Relaxed structures from a DFT study of an O vacancy near the interface of SiO2 on Si(001)

They can include metastable forms and reference structures, such as a clean host or a free molecule. Learned potentials proposed many of the starting structures, and made any amorphous part.

A reaction's end (H8O85Si166), relaxed in r2SCAN:
259
Lattice="12.1738 0 0 0 12.1738 0 -0.3008 0.1299 29.8115" pbc="T T T"
O 5.98 6.045 0.109
Si 9.356 11.247 0.1
O 3.811 1.374 0.213
Si 2.459 8.946 0.39
Si 2.257 0.918 0.529
O 10.418 10.085 0.457
Si 4.491 5.534 0.648
Si 11.722 7.672 0.616
Si 7.115 10.553 0.625
Si 5.282 1.908 0.716
Si 11.909 3.896 0.724
Si 7.466 6.592 0.679
Si 9.563 3.271 0.891
O 9.882 0.294 1.009
Si 2.32 10.973 1.67
Si 3.521 7.333 1.81
Si 6.115 0.062 1.926
Si 1.115 2.423 1.944
Si 7.209 8.573 1.925
Si 10.907 9.427 1.905
Si 8.418 4.945 2.041
Si 12.102 5.861 1.966
Si 4.818 3.721 2.084
Si 9.664 1.382 2.216
Si 4.172 11.543 3.14
Si 1.767 6.629 3.245
Si 5.329 7.994 3.23
Si 0.515 10.403 3.153
Si 2.914 3.125 3.318
Si 9.046 9.078 3.319
Si 7.809 0.671 3.43
Si 11.586 1.766 3.445
Si 6.647 4.263 3.413
Si 10.257 5.538 3.381
Si 1.127 8.534 4.532
Si 3.546 1.202 4.557
Si 5.996 6.163 4.631
Si 4.753 9.786 4.62
Si 10.885 3.662 4.689
Si 2.364 4.908 4.716
Si 8.448 10.942 4.661
Si -0.044 12.093 4.717
Si 7.21 2.461 4.787
Si 9.66 7.328 4.75
Si 1.786 0.589 6.014
Si 5.334 1.815 6.012
Si 0.527 4.289 6.045
Si 4.206 5.515 6.029
Si 7.806 6.713 6.044
Si 11.53 7.951 6.013
Si 2.933 9.137 5.965
Si 6.599 10.348 5.998
Si 10.266 11.535 6.04
Si 9.073 3.051 6.071
Si 9.674 1.206 7.391
Si 1.153 2.436 7.364
Si 4.782 3.661 7.367
Si 8.436 4.882 7.4
Si -0.066 6.116 7.389
Si 3.571 7.337 7.372
Si 7.207 8.534 7.391
Si 10.886 9.734 7.411
Si 2.367 10.947 7.376
Si 5.99 12.173 7.365
Si 7.823 0.613 8.722
Si 11.502 1.833 8.732
Si 2.972 3.06 8.733
Si 6.607 4.249 8.742
Si 10.274 5.497 8.741
Si 1.763 6.701 8.746
Si 0.541 10.37 8.749
Si 4.186 11.552 8.742
Si 5.396 7.92 8.758
Si 9.042 9.112 8.751
Si 3.587 1.23 10.084
Si 7.23 2.435 10.102
Si 10.901 3.664 10.096
Si 2.386 4.873 10.113
Si 5.997 6.07 10.115
Si 9.639 7.281 10.123
Si 1.138 8.527 10.086
Si 4.803 9.748 10.114
Si 8.428 10.959 10.074
Si -0.065 12.204 10.106
Si 9.06 3.067 11.449
Si 11.486 7.901 11.438
Si 2.969 9.113 11.435
Si 10.252 11.577 11.412
Si 1.768 0.644 11.457
Si 5.406 1.825 11.464
Si 0.572 4.242 11.461
Si 4.197 5.464 11.515
Si 7.816 6.657 11.496
Si 6.624 10.376 11.473
Si 10.84 9.742 12.746
Si 2.365 10.953 12.742
Si 9.653 1.228 12.772
Si -0.027 6.076 12.783
Si 3.574 7.321 12.84
Si 7.203 8.523 12.796
Si 1.193 2.446 12.882
Si 4.819 3.618 12.877
Si 8.44 4.833 12.892
Si 6.024 12.208 12.854
Si 0.526 10.317 14.034
Si 11.476 1.78 14.128
Si 10.352 5.467 14.138
Si 9.016 9.167 14.12
Si 4.157 11.537 14.135
Si 7.86 0.725 14.21
Si 1.765 6.668 14.199
Si 5.396 7.958 14.191
Si 3.039 3.007 14.303
Si 6.606 4.204 14.308
Si 9.752 7.355 15.415
Si -0.096 12.091 15.414
Si 10.88 3.581 15.483
Si 5.999 6.141 15.526
Si 1.126 8.545 15.455
Si 8.402 11.022 15.474
Si 3.599 1.09 15.625
Si 2.468 4.897 15.617
Si 4.798 9.78 15.57
Si 7.198 2.394 15.818
Si 7.98 6.608 16.679
Si 1.775 0.102 16.799
Si 0.545 4.243 16.764
Si 11.381 8.355 16.791
Si 2.84 9.356 16.815
Si 6.462 10.921 16.813
Si 10.335 11.304 16.759
Si 8.982 3.588 16.927
Si 5.54 1.051 17.011
H -0.141 5.534 17.021
Si 4.288 5.565 17.026
O 8.419 5.11 17.181
O 10.803 9.81 17.261
O 2.302 10.814 17.328
H 4.755 4.33 17.727
O 7.884 7.653 17.93
H 10.12 12.161 17.955
O 0.911 3.397 18.137
O 3.059 8.411 18.145
O 1.243 0.806 18.171
O 11.756 7.654 18.195
O 6.905 10.173 18.224
O 9.519 3.26 18.441
H 1.271 5.748 18.558
Si 4.136 7.298 18.659
Si 7.035 8.677 18.846
O 5.538 8.081 18.932
Si 1.522 2.161 18.995
Si 0.073 6.404 19.078
Si 4.548 1.394 19.183
O 3.143 2.267 19.183
O 10.933 5.456 19.256
Si 9.893 4.288 19.658
O 4.239 12.07 19.773
O 3.753 6.677 20.119
O 5.581 2.16 20.178
O 8.557 4.919 20.312
O 7.811 8.789 20.263
O 0.742 2.054 20.416
O 0.686 6.994 20.435
H 2.054 11.09 20.626
O 10.63 3.382 20.736
O 6.139 5.781 20.781
O 7.977 1.352 20.985
Si 3.405 11.45 21.046
O 10.625 0.828 21.172
O 8.808 11.078 21.164
Si 11.534 2.178 21.254
Si 6.589 2.044 21.441
Si 7.399 5.008 21.43
Si 4.753 6.393 21.369
Si 9.124 0.409 21.637
Si 8.083 9.697 21.58
O 4.138 10.159 21.685
O 6.93 3.542 21.944
Si 0.542 7.177 22.001
O 3.351 0.438 22.179
O 11.203 7.692 22.218
O 5.098 7.759 22.155
O 4.085 5.284 22.335
O 6.653 9.951 22.275
O 1.679 8.22 22.492
O 5.878 1.181 22.631
Si 5.193 9.318 22.558
O 0.704 5.724 22.718
O 7.86 5.848 22.741
O 9.033 9.009 22.682
O 11.824 2.592 22.798
O 8.998 0.579 23.247
Si 4.346 1.202 23.189
O 3.889 2.745 23.181
O 10.039 4.593 23.29
Si 10.265 8.259 23.379
H 1.663 8.485 23.415
Si 3.904 4.29 23.591
Si 11.036 3.481 23.909
Si 8.96 5.631 23.905
Si 1.062 5.311 24.233
O 4.949 9.449 24.169
O 2.49 4.598 24.297
O 9.673 7.037 24.27
O 11.211 9.181 24.332
O 11.244 0.198 24.493
O 4.227 0.481 24.649
Si 9.805 0.928 24.595
O 5.061 4.526 24.709
O 10.096 2.506 24.789
O -0.035 4.26 24.804
O 1.664 12.001 24.956
O 1.066 6.676 25.095
O 4.797 7.068 25.111
O 8.317 5.044 25.257
Si 5.417 8.528 25.423
O 7.043 8.526 25.591
Si 0.195 12.172 25.624
Si 3.07 0.125 25.728
O 8.98 0.43 25.87
Si 4.94 5.65 25.869
Si 11.144 9.416 25.944
O 9.556 9.469 26.213
O -0.248 10.782 26.372
Si 1.087 7.397 26.541
O 2.231 8.547 26.481
O 0.298 1.349 26.554
O 2.895 1.416 26.701
Si 7.716 5.072 26.748
O 11.842 8.168 26.728
Si 8.019 9.271 26.659
O 3.299 11.024 26.696
O 3.661 5.301 26.774
O 6.267 5.788 26.77
O 4.794 8.986 26.853
O 7.391 10.752 26.86
O 7.399 3.564 27.211
Si 3.306 9.502 27.233
Si 8.23 12.097 27.187
Si 1.55 1.949 27.442
O 1.745 3.57 27.601
O 1.385 6.235 27.647
O 8.732 5.87 27.735
O 7.231 1.04 27.767
Si 2.475 5.021 27.825
O 8.092 8.441 28.041
O 9.301 11.743 28.348
Si 7.259 2.516 28.42
Si 8.721 7.132 28.787
O 3.002 9.396 28.822
O 1.273 1.222 28.866
H -0.167 4.254 29.124
H 6.016 10.468 29.201
O 5.878 2.615 29.27
O 8.554 2.784 29.344
O 3.167 5.126 29.286
O 10.253 7.424 29.304
O 0.664 8.451 29.798

A reaction's end (H6O85Si166), relaxed in r2SCAN:
257
Lattice="12.1738 0 0 0 12.1738 0 -0.3008 0.1299 29.8115" pbc="T T T"
O 0.968 8.33 0.007
O 5.971 6.084 0.097
Si 9.365 11.253 0.119
O 3.812 1.395 0.215
Si 2.463 8.954 0.407
Si 2.263 0.926 0.544
O 10.419 10.091 0.491
Si 4.481 5.561 0.63
Si 11.732 7.68 0.642
Si 7.118 10.576 0.632
Si 5.293 1.927 0.696
Si 11.909 3.919 0.734
Si 7.46 6.633 0.664
Si 9.56 3.292 0.893
O 9.882 0.311 1.019
Si 2.323 10.987 1.688
Si 3.519 7.346 1.827
Si 6.114 0.088 1.929
Si 1.116 2.442 1.949
Si 7.203 8.599 1.935
Si 10.909 9.435 1.935
Si 8.413 4.979 2.031
Si 12.103 5.874 1.994
Si 4.823 3.747 2.064
Si 9.661 1.404 2.222
Si 5.324 8.021 3.245
Si 0.513 10.428 3.174
Si 4.172 11.571 3.154
Si 2.919 3.154 3.314
Si 1.765 6.653 3.268
Si 9.036 9.104 3.34
Si 7.803 0.702 3.439
Si 6.641 4.3 3.409
Si 10.243 5.567 3.392
Si 11.58 1.797 3.453
Si 3.541 1.235 4.567
Si 5.99 6.193 4.648
Si 1.121 8.562 4.554
Si 4.747 9.816 4.637
Si 10.872 3.692 4.7
Si 2.363 4.929 4.728
Si 8.435 10.975 4.678
Si 12.118 12.125 4.731
Si 7.199 2.498 4.791
Si 9.647 7.355 4.77
Si 1.773 0.628 6.025
Si 5.325 1.853 6.026
Si 4.198 5.546 6.046
Si 11.515 7.989 6.031
Si 2.924 9.173 5.986
Si 6.586 10.386 6.022
Si 9.057 3.089 6.085
Si 0.516 4.323 6.054
Si 7.794 6.752 6.071
Si 10.251 11.576 6.059
Si 5.973 0.04 7.389
Si 9.653 1.249 7.414
Si 1.135 2.472 7.379
Si 4.771 3.695 7.391
Si 8.422 4.917 7.424
Si 12.093 6.151 7.402
Si 3.559 7.369 7.39
Si 7.196 8.578 7.422
Si 10.87 9.777 7.431
Si 2.348 10.987 7.392
Si 7.8 0.664 8.753
Si 11.483 1.879 8.753
Si 2.95 3.101 8.75
Si 6.592 4.288 8.771
Si 10.261 5.54 8.761
Si 1.743 6.743 8.762
Si 5.378 7.957 8.781
Si 9.031 9.17 8.786
Si 0.521 10.42 8.772
Si 4.159 11.6 8.763
Si -0.084 0.083 10.135
Si 3.554 1.277 10.112
Si 7.204 2.48 10.146
Si 10.883 3.709 10.122
Si 2.357 4.914 10.13
Si 5.977 6.108 10.143
Si 9.624 7.326 10.144
Si 1.113 8.571 10.102
Si 4.773 9.789 10.126
Si 8.422 11.026 10.118
Si 1.735 0.708 11.5
Si 5.361 1.879 11.501
Si 9.047 3.115 11.482
Si 0.55 4.289 11.495
Si 4.159 5.511 11.531
Si 7.803 6.698 11.52
Si 11.465 7.95 11.464
Si 2.936 9.165 11.454
Si 6.593 10.424 11.475
Si 10.246 11.662 11.474
Si -0.054 6.123 12.816
Si 7.172 8.573 12.794
Si 10.818 9.794 12.77
Si 2.333 11.007 12.765
Si 5.992 0.07 12.861
Si 9.676 1.328 12.862
Si 1.159 2.509 12.947
Si 4.746 3.675 12.915
Si 8.423 4.873 12.925
Si 3.532 7.367 12.853
Si 8.976 9.219 14.121
Si 0.492 10.39 14.066
Si 7.836 0.753 14.2
Si 10.336 5.513 14.187
Si 1.728 6.729 14.235
Si 5.361 8.005 14.178
Si 4.125 11.591 14.154
Si 11.477 1.931 14.29
Si 6.558 4.245 14.297
Si 2.972 3.088 14.393
Si 9.693 7.401 15.407
Si 5.963 6.187 15.503
Si 1.085 8.608 15.479
Si 8.387 11.065 15.482
Si -0.12 12.153 15.474
Si 4.766 9.812 15.566
Si 3.568 1.135 15.662
Si 10.926 3.776 15.706
Si 2.382 5.003 15.729
Si 7.141 2.412 15.762
Si 7.93 6.612 16.667
Si 1.768 0.115 16.841
Si 11.319 8.384 16.779
Si 2.826 9.372 16.832
Si 6.437 10.951 16.793
Si 10.308 11.33 16.802
Si 8.868 3.58 16.907
Si 5.532 1.069 17.012
Si 4.289 5.604 17.031
Si 0.571 4.494 17.164
O 8.258 5.086 17.164
O 10.774 9.83 17.308
O 2.314 10.831 17.358
H 4.751 4.36 17.719
O 7.84 7.666 17.909
H 10.072 12.171 18.004
O 11.646 7.561 18.14
O 1.257 0.784 18.234
O 3.052 8.42 18.163
O 6.874 10.196 18.198
O 1.093 3.374 18.255
O 9.192 3.094 18.441
Si 11.829 6.056 18.694
Si 4.148 7.318 18.665
Si 7.021 8.708 18.825
O 10.347 5.457 18.985
O 5.529 8.11 18.977
Si 1.604 2.1 19.09
Si 4.628 1.342 19.221
O 3.215 2.175 19.281
Si 9.66 4.132 19.607
O 4.365 12.01 19.81
O 0.473 6.157 20.086
O 3.725 6.725 20.142
O 5.646 2.136 20.203
O 7.829 8.834 20.212
O 0.809 1.967 20.495
O 10.777 3.393 20.477
O 8.409 4.625 20.47
H 2.175 10.976 20.583
O 6.076 5.718 20.794
H 2.412 7.873 20.996
O 8.025 1.493 21.087
Si 3.499 11.373 21.052
O 10.603 0.859 21.154
Si 11.546 2.187 21.199
O 8.704 11.157 21.152
Si 4.713 6.35 21.398
Si 6.569 2.031 21.525
Si 7.266 4.922 21.544
Si 8.142 9.693 21.545
Si 0.547 6.846 21.552
O 1.679 7.994 21.61
Si 9.117 0.449 21.666
O 4.264 10.092 21.679
O 11.325 7.543 21.973
O 6.721 3.518 22.145
O 3.371 0.332 22.206
O 5.072 7.685 22.22
O 4.008 5.228 22.318
O 6.766 9.778 22.378
O 9.261 9.013 22.464
O 5.887 1.058 22.638
O 0.828 5.63 22.588
Si 5.262 9.242 22.61
O 11.774 2.65 22.73
O 7.763 5.844 22.781
Si 4.359 1.119 23.208
O 3.922 2.668 23.163
O 9.947 4.547 23.19
Si 10.441 8.182 23.156
O 9.027 0.555 23.281
Si 3.889 4.214 23.576
Si 11 3.516 23.855
Si 8.957 5.643 23.856
Si 1.098 5.299 24.138
O 9.768 7.018 24.071
O 11.341 9.095 24.158
O 4.977 9.418 24.204
O 2.464 4.47 24.282
O 11.309 0.238 24.442
Si 9.865 0.942 24.6
O 4.268 0.441 24.684
O -0.094 4.356 24.716
O 5.057 4.502 24.669
O 10.12 2.527 24.778
O 1.717 11.989 24.941
O 1.187 6.67 24.975
O 4.8 7.039 25.142
O 8.405 5.118 25.272
Si 5.435 8.492 25.459
O 7.063 8.476 25.595
Si 0.236 12.138 25.58
Si 11.198 9.343 25.765
Si 3.1 12.265 25.752
O 9.093 0.446 25.906
Si 4.952 5.601 25.855
O 9.601 9.405 26.014
O -0.228 10.715 26.242
Si 1.134 7.357 26.435
O 2.269 8.51 26.496
O 0.325 1.285 26.559
O 11.87 8.103 26.584
Si 8.099 9.252 26.58
O 2.919 1.38 26.728
Si 7.757 5.064 26.744
O 6.287 5.731 26.747
O 3.315 10.992 26.72
O 3.688 5.213 26.763
O 7.485 10.74 26.79
O 4.825 8.962 26.889
O 7.466 3.538 27.175
Si 8.293 12.085 27.18
Si 3.326 9.468 27.253
Si 1.562 1.907 27.452
O 1.384 6.183 27.544
O 1.75 3.528 27.614
O 7.277 1.02 27.755
Si 2.476 4.988 27.797
O 8.733 5.858 27.771
O 8.216 8.47 27.988
Si 7.287 2.504 28.397
O 9.331 11.719 28.365
Si 8.747 7.152 28.783
O 3.014 9.383 28.842
O 1.272 1.196 28.883
H -0.161 4.296 29.139
O 5.891 2.602 29.232
H 6.035 10.489 29.197
O 8.557 2.792 29.349
O 3.148 5.167 29.266
O 10.272 7.416 29.331

A reaction's end (H8O85Si166), relaxed in HSE06:
259
Lattice="12.1738 0 0 0 12.1738 0 -0.3008 0.1299 29.8115" pbc="T T T"
O 0.966 8.33 0.036
O 5.976 6.09 0.124
Si 9.371 11.26 0.139
O 3.819 1.379 0.251
Si 2.461 8.954 0.419
O 10.43 10.11 0.522
Si 2.268 0.921 0.569
Si 4.486 5.563 0.637
Si 5.3 1.917 0.715
Si 7.463 6.635 0.685
Si 11.727 7.683 0.661
Si 7.128 10.576 0.657
Si 11.908 3.917 0.766
Si 9.561 3.299 0.925
O 9.87 0.328 1.029
Si 2.325 10.983 1.707
Si 3.519 7.345 1.836
Si 6.117 0.082 1.951
Si 1.118 2.438 1.97
Si 12.102 5.877 2.012
Si 7.206 8.599 1.955
Si 10.912 9.437 1.955
Si 4.824 3.745 2.069
Si 8.415 4.985 2.055
Si 9.659 1.407 2.241
Si 0.518 10.423 3.191
Si 4.174 11.565 3.167
Si 2.923 3.152 3.323
Si 1.768 6.652 3.277
Si 5.323 8.019 3.254
Si 6.64 4.298 3.419
Si 10.246 5.569 3.408
Si 9.039 9.101 3.355
Si 7.804 0.698 3.457
Si 11.583 1.79 3.465
Si 3.543 1.232 4.57
Si 1.125 8.558 4.563
Si 4.748 9.81 4.646
Si 10.875 3.688 4.704
Si 2.366 4.926 4.734
Si 5.99 6.191 4.653
Si 8.438 10.971 4.689
Si 12.119 12.119 4.742
Si 7.199 2.497 4.799
Si 9.65 7.354 4.783
Si 1.775 0.625 6.026
Si 5.324 1.85 6.027
Si 4.199 5.544 6.048
Si 11.52 7.986 6.037
Si 2.925 9.169 5.99
Si 6.588 10.379 6.025
Si 9.061 3.086 6.085
Si 0.519 4.319 6.055
Si 7.795 6.747 6.073
Si 10.252 11.572 6.065
Si 5.973 0.037 7.382
Si 9.654 1.247 7.411
Si 1.137 2.469 7.375
Si 4.77 3.691 7.387
Si 8.425 4.913 7.42
Si 12.095 6.147 7.4
Si 3.558 7.365 7.388
Si 7.198 8.573 7.421
Si 10.872 9.773 7.432
Si 2.348 10.983 7.391
Si 7.8 0.657 8.742
Si 11.485 1.877 8.747
Si 2.95 3.098 8.744
Si 6.595 4.281 8.759
Si 10.264 5.535 8.755
Si 1.743 6.737 8.757
Si 5.378 7.954 8.771
Si 9.034 9.164 8.782
Si 0.521 10.417 8.769
Si 4.159 11.599 8.752
Si -0.084 0.081 10.125
Si 3.554 1.274 10.1
Si 7.202 2.471 10.13
Si 10.886 3.706 10.114
Si 2.353 4.908 10.121
Si 5.977 6.102 10.122
Si 9.628 7.319 10.136
Si 1.111 8.565 10.093
Si 4.775 9.789 10.108
Si 8.423 11.022 10.104
Si 2.938 9.166 11.429
Si 1.735 0.708 11.485
Si 5.361 1.874 11.484
Si 9.045 3.103 11.459
Si 0.549 4.287 11.49
Si 4.164 5.501 11.507
Si 7.798 6.694 11.495
Si 11.468 7.94 11.458
Si 6.593 10.423 11.456
Si 10.246 11.659 11.458
Si 10.82 9.792 12.749
Si 2.336 11.005 12.74
Si 5.994 0.067 12.843
Si 9.674 1.323 12.845
Si -0.054 6.117 12.818
Si 3.549 7.367 12.81
Si 7.173 8.571 12.764
Si 1.157 2.504 12.935
Si 4.741 3.668 12.894
Si 8.4 4.859 12.885
Si 0.495 10.392 14.038
Si 10.297 5.491 14.147
Si 5.367 8.001 14.145
Si 8.971 9.225 14.087
Si 4.125 11.589 14.127
Si 7.834 0.754 14.182
Si 1.767 6.734 14.2
Si 11.473 1.918 14.272
Si 6.549 4.235 14.273
Si 2.974 3.081 14.375
Si 9.678 7.408 15.364
Si 1.092 8.617 15.447
Si 5.96 6.183 15.469
Si 4.767 9.808 15.525
Si 8.389 11.064 15.454
Si -0.119 12.141 15.454
Si 3.567 1.125 15.636
Si 7.127 2.406 15.743
Si 10.911 3.755 15.683
Si 2.394 4.992 15.71
H 11.733 6.064 15.921
H 0.254 6.38 16.007
Si 7.926 6.613 16.63
Si 1.773 0.1 16.816
Si 11.311 8.38 16.761
Si 2.837 9.366 16.798
Si 6.434 10.943 16.752
Si 10.309 11.319 16.778
Si 8.855 3.577 16.882
Si 5.523 1.05 16.99
Si 4.301 5.589 17.003
O 8.262 5.089 17.116
Si 0.577 4.471 17.172
O 10.77 9.824 17.29
O 2.332 10.822 17.326
H 4.778 4.348 17.683
O 7.839 7.663 17.873
H 10.072 12.166 17.974
O 11.629 7.542 18.118
O 3.072 8.401 18.115
O 1.263 0.761 18.21
O 1.123 3.342 18.233
O 6.864 10.183 18.153
O 9.16 3.099 18.419
Si 4.161 7.304 18.636
Si 11.818 6.043 18.693
Si 7.024 8.704 18.79
O 5.539 8.094 18.949
O 10.337 5.442 18.974
Si 1.609 2.068 19.076
Si 4.627 1.302 19.216
O 3.218 2.138 19.278
Si 9.647 4.12 19.589
O 4.355 11.981 19.818
O 0.446 6.163 20.088
O 3.738 6.718 20.115
O 5.657 2.086 20.188
O 7.833 8.845 20.172
O 10.763 3.357 20.436
O 0.797 1.94 20.47
O 8.412 4.615 20.471
H 2.162 10.969 20.61
O 6.086 5.722 20.793
H 2.403 7.865 20.964
O 8.023 1.473 21.112
Si 3.492 11.361 21.07
O 10.598 0.841 21.157
Si 11.538 2.169 21.176
O 8.7 11.146 21.158
Si 4.713 6.342 21.378
Si 6.562 2.01 21.522
Si 7.264 4.908 21.538
Si 0.537 6.865 21.543
Si 8.134 9.679 21.522
O 1.668 8.012 21.565
Si 9.118 0.431 21.68
O 4.251 10.084 21.703
O 11.324 7.561 21.977
O 6.703 3.505 22.115
O 3.373 0.327 22.217
O 5.049 7.671 22.216
O 4.011 5.21 22.286
O 6.756 9.748 22.346
O 9.245 8.994 22.444
O 5.878 1.059 22.649
O 0.835 5.66 22.581
Si 5.256 9.223 22.61
O 11.766 2.653 22.699
O 7.755 5.808 22.79
Si 4.353 1.119 23.219
O 3.914 2.665 23.169
O 9.949 4.543 23.193
Si 10.424 8.181 23.152
O 9.044 0.531 23.294
Si 3.889 4.216 23.557
Si 11.007 3.51 23.837
Si 8.954 5.629 23.86
Si 1.103 5.307 24.123
O 9.751 7.012 24.055
O 11.31 9.095 24.162
O 4.998 9.399 24.206
O 2.469 4.484 24.259
O 11.322 0.241 24.463
Si 9.876 0.937 24.609
O 5.054 4.515 24.646
O 4.26 0.448 24.697
O -0.08 4.348 24.687
O 10.133 2.522 24.763
O 1.19 6.665 24.977
O 1.717 11.987 24.961
O 4.801 7.04 25.172
O 8.422 5.112 25.286
Si 5.438 8.491 25.477
O 7.061 8.484 25.629
Si 0.24 12.13 25.602
Si 11.194 9.332 25.771
Si 3.099 12.266 25.768
O 9.108 0.455 25.921
Si 4.953 5.589 25.853
O 9.604 9.387 26.044
O -0.23 10.702 26.243
Si 1.141 7.349 26.436
O 2.27 8.504 26.508
O 0.332 1.266 26.592
O 11.879 8.094 26.578
Si 8.102 9.256 26.608
O 2.92 1.374 26.749
O 6.29 5.708 26.737
O 3.309 10.991 26.731
Si 7.765 5.061 26.753
O 3.698 5.177 26.759
O 7.505 10.749 26.807
O 4.818 8.972 26.897
O 7.48 3.541 27.201
Si 8.312 12.093 27.197
Si 3.319 9.469 27.264
Si 1.568 1.898 27.476
O 1.402 6.172 27.536
O 1.755 3.52 27.635
O 7.302 1.029 27.772
Si 2.489 4.978 27.799
O 8.725 5.872 27.78
O 8.212 8.477 28.017
Si 7.298 2.508 28.42
O 9.339 11.721 28.386
Si 8.745 7.156 28.8
O 1.284 1.197 28.908
O 3.003 9.385 28.852
H -0.168 4.287 29.169
H 6.044 10.49 29.224
O 5.902 2.583 29.253
O 3.165 5.176 29.263
O 8.556 2.813 29.379
O 10.266 7.418 29.353
